Relaxed structures from a DFT study of an N dangling bond (backed by two Si and one Al) near the interface of Si3N4 on the polar faces of Al0.25Ga0.75N

They can include metastable forms and reference structures, such as a clean host or a free molecule. Learned potentials proposed many of the starting structures, and made any amorphous part.

A periodic cell (Al20Ga55H20N146Si50, charge +1), relaxed in HSE06:
291
Lattice="11.4786 0 0 -0.4415 11.4701 0 -0.3003 -0.2072 23.7841" pbc="T T T"
H 7.297 10.311 0.023
N 10.198 1.204 0.472
N 0.039 6.634 0.535
N 9.173 4.411 0.679
N 6.99 1.983 0.801
N 3.83 2.717 0.834
N 0.751 3.525 0.836
N 6.088 5.027 0.768
N 2.123 8.902 0.849
N 10.563 9.683 0.831
N 4.303 11.081 0.771
N 8.305 7.373 0.923
N 5.243 8.044 0.919
N 1.636 0.419 0.957
N 3.099 5.808 0.965
N 7.471 10.422 1.01
Ga 8.742 2.5 1.246
Ga 10.14 7.861 1.338
Al 9.252 10.971 1.321
Ga 6.539 0.276 1.424
Ga 3.361 0.896 1.44
Al 0.405 1.68 1.358
Ga 5.686 3.191 1.402
Ga 10.952 4.874 1.397
Ga 7.833 5.575 1.446
Ga 1.788 7.054 1.378
Al 0.839 10.192 1.426
Ga 2.578 4.097 1.462
Al 4.762 6.271 1.458
Ga 6.987 8.632 1.549
Ga 3.9 9.332 1.498
N 9.228 10.938 3.239
N 0.359 1.758 3.275
N 8.792 2.516 3.255
N 10.965 4.847 3.311
N 10.103 7.841 3.298
N 0.862 10.078 3.334
N 6.527 0.205 3.373
N 3.494 0.956 3.386
N 5.661 3.321 3.361
N 2.575 4.055 3.409
N 7.826 5.547 3.37
N 4.826 6.329 3.379
N 1.733 7.113 3.375
N 3.898 9.322 3.423
N 6.949 8.613 3.457
Ga 1.687 0.448 3.918
Ga 10.099 1.243 3.941
Ga 6.998 2.012 3.928
Al 3.041 5.83 3.922
Ga 10.547 9.648 3.932
Ga 3.903 2.755 3.991
Ga 0.803 3.521 3.966
Ga 9.204 4.286 3.951
Al 6.088 5.055 3.977
Ga -0.032 6.608 3.994
Ga 8.332 7.341 3.979
Al 5.216 8.079 4.015
Al 2.139 8.855 3.999
Ga 7.454 10.435 3.97
Ga 4.345 11.144 4.035
N 1.696 0.46 5.896
N 10.1 1.226 5.896
N 6.989 1.956 5.905
N 3.895 2.748 5.937
N 0.777 3.543 5.925
N 9.254 4.298 5.904
N 6.108 5.041 5.865
N 3 5.841 5.854
N -0.03 6.557 5.947
N 8.337 7.358 5.917
N 5.193 8.127 5.896
N 2.165 8.85 5.902
N 10.537 9.649 5.886
N 7.424 10.454 5.924
N 4.369 11.128 5.987
Al 6.547 0.209 6.531
Ga 8.764 2.496 6.508
Ga 5.669 3.255 6.529
Ga 2.571 4.05 6.521
Al 10.985 4.8 6.523
Ga 7.876 5.555 6.494
Ga 4.775 6.32 6.513
Al 1.724 7.093 6.491
Ga 10.115 7.871 6.531
Ga 6.977 8.643 6.5
Al 3.895 9.364 6.52
Ga 0.834 10.144 6.546
Ga 9.213 10.915 6.539
Ga 3.455 0.96 6.565
Ga 0.388 1.736 6.555
N 6.535 0.208 8.44
N 10.994 4.787 8.425
N 7.829 5.549 8.435
N 1.73 7.092 8.387
N 6.948 8.623 8.448
N 3.923 9.326 8.411
N 3.427 0.995 8.535
N 0.421 1.699 8.533
N 8.761 2.497 8.456
N 5.632 3.278 8.495
N 2.615 4.006 8.492
N 4.829 6.314 8.48
N 10.108 7.906 8.478
N 0.849 10.187 8.524
N 9.216 10.912 8.496
Ga 9.2 4.304 9.02
Al 6.108 5.028 9.038
Ga -0.035 6.601 9.023
Ga 8.314 7.357 9.006
Al 5.223 8.093 9.023
Ga 10.092 1.232 9.104
Ga 6.984 1.99 9.078
Al 3.899 2.75 9.098
Ga 0.845 3.513 9.124
Ga 3.026 5.816 9.084
Ga 2.161 8.856 9.11
Ga 7.431 10.405 9.075
Ga 4.31 11.12 9.074
Al 1.72 0.449 9.166
Ga 10.562 9.688 9.181
N 6.13 4.993 10.941
N 8.342 7.374 10.922
N 5.218 8.086 10.912
N 3.904 2.757 11.014
N 9.196 4.306 10.951
N -0.012 6.636 10.954
N 7.438 10.406 11.043
N 4.264 11.025 11.02
N 1.688 0.449 11.097
N 10.075 1.293 11.054
N 7.039 1.971 11.055
N 0.831 3.501 11.139
N 2.98 5.842 11.054
N 2.177 8.803 11.076
N 10.557 9.745 11.212
Ga 10.966 4.863 11.516
Ga 4.801 6.284 11.532
Ga 6.983 8.596 11.549
Ga 6.466 0.153 11.575
Al 0.358 1.707 11.646
Al 8.785 2.569 11.567
Ga 5.679 3.217 11.598
Ga 7.864 5.613 11.552
Ga 10.095 7.892 11.59
Ga 3.482 0.942 11.708
Ga 2.619 4.058 11.746
Al 1.673 7.078 11.679
Al 3.923 9.236 11.678
Ga 9.137 11.022 11.743
Ga 0.943 10.108 11.842
H 0.239 1.541 13.231
H 3.718 1.119 13.292
N 6.135 0.035 13.415
N 8.911 2.937 13.38
N 10.756 5.19 13.447
N 6.945 8.272 13.443
N 8.029 5.758 13.494
N 5.114 6.05 13.458
N 9.948 7.776 13.487
N 3.977 8.445 13.475
N 1.354 7.138 13.563
N 3.006 4.35 13.69
N 9.038 -0.009 13.805
N 5.598 3.112 13.755
N 1.569 9.784 13.809
H 6.583 3.345 13.926
H -0.061 4.52 13.866
Si 9.124 4.549 13.928
Si 8.351 7.411 14.015
Si 5.437 7.663 14.042
Si -0.255 6.817 14.126
H 0.48 2.673 14.301
Si 4.632 4.601 14.264
Si 2.426 8.315 14.303
H 9.342 10.975 14.353
Si 5.644 1.334 14.454
Si 6.976 11.173 14.487
Si 8.857 1.709 14.558
N 0.565 3.424 14.998
Si 0.912 10.585 15.107
N 7.286 1.367 15.16
Si 2.157 3.977 15.164
N 1.547 0.796 15.353
N 10.686 10.651 15.517
N 9.194 4.314 15.595
N 10.129 1.847 15.739
N 3.349 2.8 15.695
N 5.672 7.662 15.749
N 8.442 7.85 15.714
N 4.67 0.517 15.761
N 6.588 10.178 15.79
N -0.411 6.786 15.871
Si 10.617 3.47 16.022
N 4.73 4.849 15.976
N 2.803 8.038 16.019
Si -0.082 0.807 16.119
Si 3.037 1.201 16.106
H 9.029 5.103 16.205
N 1.948 5.298 16.275
Si 7.018 8.59 16.301
N 1.28 10.023 16.746
Si 9.786 7.584 16.755
Si 4.367 7.95 16.753
Si 5.267 10.881 16.771
H 6.419 2.07 16.936
Si 4.545 3.363 16.864
Si 0.473 5.771 17.022
Si 3.447 5.424 17.078
Si -0.371 10.201 17.144
Si 2.501 9.165 17.45
N 4.23 9.599 17.367
N 11.068 4.226 17.462
N 5.687 2.369 17.584
H 6.806 6.055 17.701
N -0.141 0.322 17.843
N 2.588 1.391 17.75
N 10.284 8.922 17.78
N 9.392 6.435 17.95
N 6.832 0.131 18.029
N 4.069 6.723 17.965
N 7.066 8.774 18.011
H 1.987 0.663 18.113
N 3.484 4.014 18.051
N 0.59 6.766 18.444
H 8.725 2.156 18.558
Si 7.921 5.998 18.66
Si 7.357 10.371 18.73
Si 2.669 2.736 18.801
Si 10.057 3.9 18.905
Si 5.892 1.285 19.022
N 9.655 2.219 18.958
N 8.352 4.435 19.204
Si 10.558 6.524 19.239
N 2.108 8.852 19.182
Si 10.364 0.695 19.268
N 8.972 10.686 19.338
Si 10.098 9.308 19.484
Si 6.497 8.135 19.581
Si 4.274 6.296 19.691
N 4.976 -0.061 19.811
N 1.304 3.04 19.824
Si 1.596 7.277 19.792
N 10.932 4.986 19.928
N 3.831 2.293 19.956
N 5.415 4.91 20.023
N 2.558 5.87 20.117
N 7.49 6.867 20.107
N 4.891 7.939 20.133
N 6.398 2.49 20.227
N 9.884 7.788 20.171
N 6.638 9.765 20.172
N 2.135 0.334 20.337
Si 7.106 4.059 20.303
N -0.03 9.902 20.423
Si 1.714 10.076 20.415
Si 1.122 4.667 20.473
Si 4.894 3.372 20.616
Si 3.766 0.734 20.654
Si 4.778 9.751 20.659
Si 1.123 1.606 20.905
H -0.389 10.711 20.943
N 10.985 0.943 20.989
Si 8.685 7.382 21.328
H 0.143 8.228 21.348
N 0.688 7.368 21.396
N 3.132 9.906 21.513
Si 7.256 10.102 21.773
N 8.37 0.284 22.018
N 7.343 4.328 22.037
N 0.77 4.834 22.182
N 9.541 6.034 22.211
N 8.191 8.75 22.178
H 7.567 0.833 22.341
N 4.06 0.949 22.328
N 4.5 3.648 22.266
N 5.524 10.159 22.254
Si 9.808 1.259 22.381
N 1.663 2.302 22.391
N 10.105 3.038 22.381
H 5.46 6.139 22.394
Si -0.172 6.243 22.499
Si 8.955 4.409 22.692
Si 5.758 4.751 22.8
Si 4.046 10.838 22.808
Si 3.415 2.417 22.9
Si 0.364 3.353 22.898
H 1.89 8.684 23.613
H 10.217 9.459 23.593
H 7.95 7.328 23.699
H 4.973 7.887 23.684

A periodic cell (Al40Ga110H41N292Si100, net moment 1 μB), relaxed in HSE06:
583
Lattice="11.0371 11.4701 0 -11.9201 11.4701 0 -0.3003 -0.2072 23.7841" pbc="T T T"
H -4.182 10.316 0.02
H 7.298 10.317 0.018
N 0.04 6.633 0.533
N -1.722 12.673 0.472
N 9.757 12.673 0.472
N -0.402 18.103 0.531
N -2.304 4.411 0.677
N -2.746 15.881 0.676
N 0.752 3.525 0.835
N 2.124 8.902 0.845
N -0.915 9.683 0.827
N -7.174 11.077 0.77
N 4.305 11.078 0.768
N -4.929 13.452 0.802
N 6.551 13.453 0.8
N -8.089 14.186 0.832
N 3.39 14.187 0.829
N 0.309 14.995 0.833
N -5.831 16.498 0.764
N 5.648 16.498 0.764
N 1.682 20.372 0.846
N -1.357 21.154 0.828
N -3.173 7.374 0.92
N -6.234 8.043 0.915
N 5.245 8.043 0.914
N -3.614 18.844 0.919
N 3.101 5.808 0.963
N -4.007 10.422 1.007
N 7.472 10.422 1.006
N -10.284 11.888 0.959
N 1.195 11.888 0.956
N 2.658 17.278 0.963
Ga -3.176 13.969 1.242
Ga 8.302 13.97 1.243
Ga -1.338 7.859 1.334
Al -2.226 10.971 1.318
Al 9.252 10.972 1.319
Ga -1.779 19.33 1.333
Al 0.406 1.681 1.356
Ga -0.526 4.874 1.393
Ga -3.645 5.575 1.441
Ga 1.788 7.053 1.374
Al 0.839 10.191 1.423
Ga -5.382 11.745 1.422
Ga 6.097 11.746 1.42
Ga -8.557 12.365 1.436
Ga 2.922 12.366 1.433
Al -0.036 13.15 1.354
Ga -6.233 14.662 1.397
Ga 5.245 14.663 1.396
Ga -0.968 16.344 1.392
Ga -4.086 17.045 1.441
Ga 1.346 18.522 1.373
Al 0.397 21.662 1.425
Ga 2.579 4.096 1.458
Al 4.764 6.27 1.454
Ga -4.49 8.632 1.545
Ga 6.988 8.633 1.544
Ga -7.578 9.33 1.496
Ga 3.901 9.332 1.494
Ga 2.137 15.566 1.456
Al 4.322 17.739 1.454
N -2.251 10.938 3.235
N 9.228 10.939 3.236
N 0.358 1.759 3.273
N -2.686 2.517 3.252
N -0.514 4.848 3.307
N -1.376 7.842 3.293
N 0.862 10.077 3.329
N -0.083 13.228 3.271
N -3.128 13.986 3.252
N -0.956 16.318 3.306
N -1.817 19.312 3.293
N 0.42 21.547 3.331
N 2.575 4.056 3.405
N -3.652 5.548 3.365
N -6.652 6.33 3.374
N 4.827 6.33 3.374
N 1.733 7.114 3.37
N -7.581 9.322 3.421
N 3.898 9.323 3.419
N -5.393 11.675 3.37
N 6.086 11.676 3.368
N -8.426 12.426 3.383
N 3.053 12.426 3.38
N -6.259 14.793 3.357
N 5.22 14.792 3.355
N 2.133 15.525 3.403
N -4.094 17.018 3.365
N 1.291 18.584 3.371
N -4.53 8.614 3.453
N 6.95 8.615 3.452
Ga -1.38 1.244 3.941
Al 3.042 5.831 3.919
Ga -0.931 9.648 3.931
Ga -10.233 11.919 3.917
Ga 1.247 11.918 3.916
Ga -1.821 12.713 3.94
Ga -4.921 13.484 3.925
Ga 6.556 13.484 3.926
Ga -2.717 15.757 3.948
Al 2.6 17.299 3.918
Ga -1.373 21.119 3.931
Ga 0.803 3.523 3.965
Ga -2.275 4.288 3.95
Ga -0.032 6.609 3.993
Ga -3.147 7.342 3.978
Al -6.262 8.079 4.014
Al 5.216 8.081 4.013
Al 2.139 8.855 3.996
Ga -4.024 10.435 3.969
Ga 7.454 10.438 3.969
Ga -7.134 11.144 4.035
Ga 4.345 11.145 4.033
Ga -8.017 14.226 3.989
Ga 3.462 14.225 3.988
Ga 0.362 14.991 3.964
Al -5.831 16.527 3.974
Al 5.647 16.526 3.974
Ga -0.475 18.078 3.991
Ga -3.589 18.813 3.976
Al 1.698 20.324 3.998
N 3.001 5.844 5.848
N 2.558 17.312 5.847
N -1.379 1.228 5.894
N 0.776 3.545 5.921
N -2.225 4.3 5.9
N -0.03 6.558 5.943
N -3.142 7.359 5.913
N -6.286 8.128 5.893
N 5.194 8.13 5.892
N -9.314 8.851 5.899
N 2.165 8.852 5.896
N -0.942 9.65 5.882
N -4.055 10.454 5.921
N 7.424 10.457 5.92
N -10.225 11.932 5.892
N 1.255 11.93 5.89
N -1.821 12.696 5.893
N -4.931 13.427 5.9
N 6.547 13.428 5.9
N -8.025 14.221 5.932
N 3.454 14.218 5.929
N 0.334 15.013 5.918
N -2.667 15.769 5.899
N -5.812 16.512 5.86
N 5.667 16.512 5.859
N -0.473 18.028 5.942
N -3.583 18.83 5.912
N -1.384 21.121 5.882
N -7.11 11.129 5.986
N 4.37 11.13 5.982
Ga -2.716 2.498 6.512
Ga 2.57 4.054 6.522
Al -0.495 4.802 6.525
Ga -3.605 5.557 6.497
Ga -6.705 6.318 6.514
Ga 4.774 6.322 6.514
Al 1.724 7.095 6.492
Ga -1.364 7.873 6.534
Ga -4.502 8.642 6.504
Ga 6.978 8.646 6.501
Al -7.583 9.363 6.523
Al 3.895 9.366 6.521
Ga -10.647 10.146 6.547
Ga 0.834 10.146 6.549
Ga -2.265 10.915 6.542
Ga 9.212 10.918 6.543
Al -5.371 11.681 6.529
Al 6.105 11.683 6.534
Ga -3.156 13.967 6.509
Ga -6.251 14.727 6.53
Ga 5.227 14.727 6.532
Ga 2.129 15.519 6.521
Al -0.936 16.27 6.522
Ga -4.044 17.028 6.494
Al 1.281 18.562 6.49
Ga -1.806 19.344 6.532
Ga 0.386 1.739 6.558
Ga -8.467 12.434 6.563
Ga 3.014 12.432 6.567
Ga -0.054 13.206 6.556
N -0.485 4.79 8.421
N -3.652 5.552 8.433
N 1.729 7.096 8.382
N -4.533 8.623 8.448
N 6.95 8.629 8.444
N -7.556 9.327 8.413
N 3.922 9.329 8.406
N -5.382 11.682 8.434
N 6.092 11.684 8.438
N -0.928 16.258 8.418
N -4.09 17.022 8.431
N 1.284 18.563 8.38
N 0.419 1.703 8.53
N -2.72 2.501 8.453
N 2.614 4.011 8.486
N -6.653 6.313 8.473
N 4.829 6.317 8.475
N -1.372 7.908 8.475
N -10.632 10.19 8.521
N 0.847 10.189 8.518
N -2.266 10.911 8.494
N 9.214 10.916 8.495
N -8.496 12.471 8.527
N 2.984 12.466 8.529
N -0.023 13.168 8.527
N -3.161 13.969 8.452
N -6.288 14.752 8.491
N 5.189 14.753 8.489
N 2.171 15.475 8.482
N -1.813 19.38 8.474
Ga -2.279 4.309 9.028
Ga -0.035 6.604 9.029
Ga -3.164 7.357 9.017
Al -6.256 8.086 9.028
Al 5.223 8.099 9.022
Ga -2.719 15.776 9.024
Al -5.812 16.503 9.041
Ga -0.48 18.07 9.024
Ga -3.607 18.831 9.01
Ga -1.39 1.237 9.11
Ga 0.845 3.519 9.132
Al -5.373 5.03 9.05
Ga 3.023 5.821 9.09
Ga -9.325 8.854 9.107
Ga 2.16 8.859 9.12
Ga -4.049 10.404 9.082
Ga 7.428 10.412 9.084
Ga -7.167 11.13 9.062
Ga 4.308 11.122 9.083
Ga -1.829 12.702 9.107
Ga -4.936 13.463 9.084
Ga 6.538 13.468 9.09
Al -8.023 14.228 9.1
Al 3.457 14.223 9.105
Ga 0.404 14.982 9.13
Ga 2.58 17.281 9.09
Ga -0.915 9.691 9.192
Al -10.203 11.923 9.166
Al 1.278 11.92 9.17
Ga -1.361 21.164 9.191
N -5.352 4.998 10.944
N -3.136 7.377 10.925
N -6.269 8.082 10.916
N 5.222 8.092 10.902
N -5.789 16.467 10.94
N -0.464 18.107 10.949
N -3.578 18.848 10.92
N -2.282 4.312 10.951
N 2.98 5.849 11.048
N -0.011 6.641 10.951
N -4.047 10.405 11.045
N 7.435 10.413 11.047
N -7.213 11.043 11.004
N 4.262 11.026 11.022
N -8.017 14.235 11.006
N 3.461 14.229 11.003
N -2.725 15.776 10.95
N 2.52 17.309 11.037
N -1.406 1.298 11.054
N 0.83 3.504 11.136
N -9.304 8.803 11.076
N 2.177 8.807 11.073
N -10.234 11.921 11.09
N 1.245 11.919 11.091
N -1.852 12.761 11.05
N -4.882 13.442 11.057
N 6.597 13.45 11.056
N 0.377 14.964 11.127
N -0.92 9.75 11.208
N -1.365 21.222 11.213
Ga -0.512 4.871 11.527
Ga 4.797 6.295 11.521
Ga -0.952 16.33 11.524
Al 0.357 1.713 11.646
Al -2.695 2.578 11.576
Ga -3.62 5.616 11.58
Ga -6.698 6.267 11.556
Ga -1.379 7.897 11.605
Ga -4.497 8.59 11.563
Ga 6.982 8.6 11.552
Al -7.555 9.258 11.599
Ga -5.453 11.627 11.589
Ga 6.018 11.635 11.591
Al -0.085 13.173 11.645
Al -3.134 14.041 11.573
Ga -6.246 14.692 11.604
Ga 5.227 14.694 11.629
Ga -4.053 17.086 11.563
Ga -1.826 19.368 11.599
Al 1.674 7.083 11.697
Al 3.922 9.233 11.69
Ga -2.342 11.018 11.749
Ga -8.445 12.429 11.702
Ga 3.038 12.423 11.715
Al 1.223 18.538 11.674
Ga 2.617 4.069 11.774
Ga 9.13 11.031 11.759
Ga 2.165 15.521 11.78
Ga -10.539 10.114 11.863
Ga 0.951 10.11 11.871
H 0.248 1.522 13.226
H -0.215 12.984 13.224
H -8.209 12.588 13.284
H 3.262 12.599 13.293
N -2.544 2.946 13.382
N -0.702 5.201 13.45
N 6.951 8.262 13.436
N -5.815 11.475 13.424
N 5.68 11.534 13.42
N -3 14.406 13.383
N -1.151 16.664 13.45
N -3.418 5.764 13.498
N 5.126 6.042 13.453
N -6.476 6.102 13.454
N -1.51 7.813 13.496
N -4.513 8.278 13.453
N 3.981 8.428 13.463
N -3.89 17.221 13.496
N 0.927 18.626 13.546
N -1.963 19.26 13.489
N 1.357 7.147 13.558
N -7.435 8.682 13.553
N 2.993 4.34 13.67
N -6.323 14.578 13.736
N 5.13 14.616 13.736
N 2.503 15.753 13.657
N -9.912 9.831 13.813
N 1.585 9.817 13.803
N -2.893 11.462 13.805
N 8.582 11.48 13.811
H -0.032 4.542 13.87
Si -2.337 4.565 13.928
H -7.232 9.615 13.944
H -5.343 14.816 13.927
H 6.099 14.876 13.947
Si -2.791 16.024 13.929
H -0.491 15.996 13.879
Si -3.1 7.405 14.007
Si -6.002 7.611 14.041
Si 5.437 7.684 14.04
Si -3.558 18.873 14.007
Si -0.236 6.843 14.116
Si -0.679 18.303 14.112
Si 4.103 16.122 14.217
H 0.471 2.666 14.299
Si 2.423 8.323 14.284
H 0.007 14.122 14.301
Si -7.325 16.037 14.257
Si 1.926 19.813 14.313
H -2.148 10.973 14.354
H 9.32 10.991 14.365
Si -4.513 11.171 14.487
Si 6.956 11.208 14.492
Si -6.293 12.795 14.459
Si 5.179 12.834 14.459
Si -3.074 13.179 14.564
Si 8.402 13.203 14.572
N 0.571 3.412 14.997
N 0.107 14.866 15.002
Si 2.18 3.941 15.135
Si -10.579 10.609 15.109
Si 0.911 10.592 15.098
Si 1.727 15.38 15.122
N -4.649 12.838 15.154
N 6.831 12.869 15.174
N -10.388 12.283 15.375
N 1.093 12.27 15.37
N -0.798 10.649 15.518
N -1.244 22.13 15.528
N -2.271 4.319 15.595
N -2.727 15.781 15.595
N 5.675 7.663 15.746
N -3.028 7.845 15.717
N -8.543 14.233 15.692
N 2.92 14.223 15.709
N -3.475 19.32 15.71
N -1.36 1.852 15.756
N -5.803 7.654 15.752
N -4.894 10.173 15.793
N 6.591 10.187 15.786
N -7.259 11.951 15.767
N 4.226 11.968 15.774
N -1.813 13.304 15.757
N -0.399 6.786 15.869
N 4.25 16.313 15.949
N -0.844 18.257 15.863
Si -0.851 3.472 16.018
N -8.682 8.049 16.004
N 2.804 8.041 16.012
Si -1.307 14.927 16.021
N -7.189 16.302 15.967
Si -0.092 0.815 16.134
Si -0.528 12.274 16.122
Si -8.893 12.667 16.132
Si 2.586 12.657 16.137
H -2.437 5.108 16.203
H -2.886 16.571 16.205
N 1.957 5.27 16.264
Si -4.455 8.582 16.294
Si 7.021 8.596 16.288
N 1.494 16.729 16.251
Si -1.683 7.58 16.749
Si -7.117 7.932 16.744
Si 4.365 7.946 16.744
N -10.199 10.028 16.747
N 1.28 10.023 16.744
Si -2.129 19.053 16.744
Si -6.211 10.867 16.779
Si 5.261 10.875 16.765
Si 4.084 14.822 16.843
H -5.508 13.522 16.931
H 5.966 13.539 16.928
Si -7.385 14.814 16.858
Si 0.49 5.764 17.007
Si 0.038 17.224 17.002
Si 3.452 5.406 17.067
Si -0.37 10.197 17.138
Si 2.986 16.87 17.055
Si -0.813 21.673 17.146
Si -8.977 9.165 17.444
Si 2.504 9.162 17.436
N -7.245 9.581 17.373
N 4.236 9.589 17.377
N -0.404 4.221 17.464
N -0.863 15.688 17.462
N -6.234 13.825 17.586
N 5.244 13.846 17.585
H -4.673 6.053 17.701
H -5.117 17.523 17.697
N -1.187 8.917 17.783
N -0.592 11.783 17.849
N -9.329 12.847 17.776
N 2.146 12.834 17.783
N -1.632 20.389 17.78
N -0.145 0.319 17.857
N -2.082 6.432 17.947
N -2.528 17.904 17.941
N 4.07 6.71 17.956
N -4.407 8.767 18.008
N 7.072 8.774 18.004
N -5.081 11.591 18.034
N 6.395 11.599 18.029
N 3.599 18.18 17.951
N 3.495 4.012 18.063
N 3.045 15.485 18.062
H -9.888 12.107 18.172
H 1.593 12.094 18.186
N 0.598 6.754 18.442
N 0.153 18.222 18.435
H -3.18 13.616 18.525
H 8.304 13.62 18.518
Si -3.552 5.996 18.655
Si -4.115 10.36 18.731
Si 7.359 10.369 18.725
Si -3.997 17.467 18.651
Si -9.249 14.209 18.801
Si 2.226 14.205 18.794
Si -1.417 3.898 18.901
Si -1.863 15.364 18.903
N -1.827 2.216 18.97
Si -6.018 12.749 19.016
Si 5.458 12.758 19.006
N -2.271 13.682 18.972
N -3.125 4.433 19.201
Si -0.914 6.519 19.23
N -9.376 8.849 19.181
N 2.109 8.85 19.181
N -3.569 15.903 19.2
Si -1.359 17.988 19.224
Si -1.117 0.69 19.271
N -2.506 10.676 19.35
N 8.971 10.679 19.346
Si -1.557 12.157 19.266
Si -1.373 9.302 19.482
Si -1.821 20.773 19.481
Si -4.983 8.126 19.572
Si 6.496 8.132 19.568
Si 4.274 6.289 19.677
Si 3.823 17.752 19.67
N 1.3 3.038 19.826
Si 1.601 7.273 19.786
N -6.944 11.408 19.812
N 4.536 11.414 19.811
N 0.853 14.505 19.823
Si 1.153 18.739 19.783
N -0.548 4.983 19.931
N -0.993 16.454 19.928
N -8.106 13.767 19.979
N 3.366 13.772 19.981
N -6.5 16.379 20.031
N 4.976 16.382 20.028
N 2.561 5.868 20.123
N -3.985 6.864 20.105
N -6.591 7.929 20.12
N 4.892 7.934 20.126
N 2.113 17.336 20.124
N -4.428 18.337 20.1
N -1.587 7.781 20.17
N -4.843 9.755 20.171
N 6.637 9.761 20.167
N -5.525 13.957 20.227
N 5.95 13.96 20.226
N -2.03 19.25 20.165
Si -4.377 4.057 20.295
Si -4.818 15.529 20.296
N -0.028 9.894 20.432
Si -9.766 10.068 20.418
Si 1.717 10.068 20.417
N -9.785 11.795 20.352
N 1.694 11.795 20.356
N -0.474 21.365 20.43
Si 1.124 4.666 20.468
Si 0.679 16.132 20.465
Si 4.781 9.75 20.65
Si -7.027 14.84 20.615
Si 4.448 14.844 20.611
Si -6.699 9.742 20.652
Si -8.153 12.204 20.654
Si 3.326 12.209 20.653
Si 1.125 1.604 20.904
H -0.386 10.706 20.948
Si 0.683 13.074 20.903
H -0.832 22.177 20.946
N -0.493 0.94 20.995
N -0.935 12.408 20.993
Si -2.79 7.378 21.32
H 0.146 8.225 21.347
Si -3.233 18.849 21.317
H -0.3 19.695 21.344
N 0.693 7.366 21.398
N 0.247 18.837 21.395
N -8.344 9.894 21.515
N 3.138 9.895 21.515
Si -4.22 10.092 21.768
Si 7.259 10.096 21.765
N -4.133 4.326 22.034
N -3.549 11.746 22.02
N 7.932 11.749 22.019
N -4.576 15.796 22.035
N 0.772 4.832 22.182
N -1.936 6.032 22.212
N -3.285 8.743 22.179
N 8.195 8.746 22.174
N 0.326 16.301 22.18
N -2.38 17.503 22.211
N -5.952 10.15 22.253
N 5.529 10.155 22.252
H -4.353 12.295 22.339
H 7.126 12.299 22.333
N -7.858 12.412 22.331
N 3.622 12.415 22.331
N -7.415 15.114 22.27
N 4.063 15.118 22.268
Si -1.669 1.257 22.376
N 1.664 2.299 22.394
N -1.372 3.036 22.382
H -6.015 6.142 22.394
H 5.457 6.14 22.395
Si -2.11 12.725 22.373
N 1.222 13.77 22.392
N -1.815 14.505 22.381
Si -0.17 6.242 22.493
Si -0.614 17.711 22.491
Si -2.523 4.408 22.688
Si -2.965 15.877 22.687
Si -7.431 10.83 22.804
Si 4.049 10.832 22.802
Si -6.16 16.221 22.793
Si 5.319 16.222 22.792
Si 0.366 3.352 22.895
Si -8.502 13.883 22.895
Si 2.977 13.886 22.893
Si -0.076 14.821 22.894
H 1.891 8.683 23.609
H -1.263 9.458 23.589
H 1.449 20.154 23.611
H -1.703 20.929 23.59
H -3.526 7.331 23.694
H -6.504 7.887 23.68
H 4.976 7.887 23.679
H -3.968 18.8 23.694
